Relaxed crystal structures

Tl2SrCr2O8 (R-3m), relaxed in r2SCAN:
{"group": "R-3m", "cell": {"a": 5.695, "c": 21.913}, "sites": [["Tl", "6c", 0, 0, 0.2009], ["Sr", "3a", 0, 0, 0], ["Cr", "6c", 0, 0, 0.3966], ["O", "6c", 0, 0, 0.3222], ["O", "18h", 0.1576, 0.8424, 0.5787]]}

SrNb2O6 (P63/m), relaxed in r2SCAN:
{"group": "P6_3/m", "cell": {"a": 5.307, "c": 10.733}, "sites": [["Sr", "2a", 0, 0, 0.25], ["Nb", "4f", "1/3", "2/3", 0.0182], ["O", "12i", 0.3806, 0.0032, 0.1025]]}

SrNb2O6 (P-3c1), relaxed in r2SCAN:
{"group": "P-3c1", "cell": {"a": 5.307, "c": 10.722}, "sites": [["Sr", "2a", 0, 0, 0.25], ["Nb", "4d", "1/3", "2/3", 0.0193], ["O", "12g", 0.3811, 0.004, 0.1026]]}

TlSrIO6 (P-6c2), relaxed in r2SCAN:
{"group": "P-6c2", "cell": {"a": 5.508, "c": 10.613}, "sites": [["Sr", "2b", 0, 0, 0.25], ["Tl", "2c", "1/3", "2/3", 0], ["I", "2e", "2/3", "1/3", 0], ["O", "12l", 0.3914, 0.0487, 0.1031]]}

TlSrIO6 (P6322), relaxed in r2SCAN:
{"group": "P6_322", "cell": {"a": 5.522, "c": 10.521}, "sites": [["Sr", "2a", 0, 0, 0], ["Tl", "2c", "1/3", "2/3", 0.25], ["I", "2d", "1/3", "2/3", 0.75], ["O", "12i", 0.3929, 0.0494, 0.3541]]}
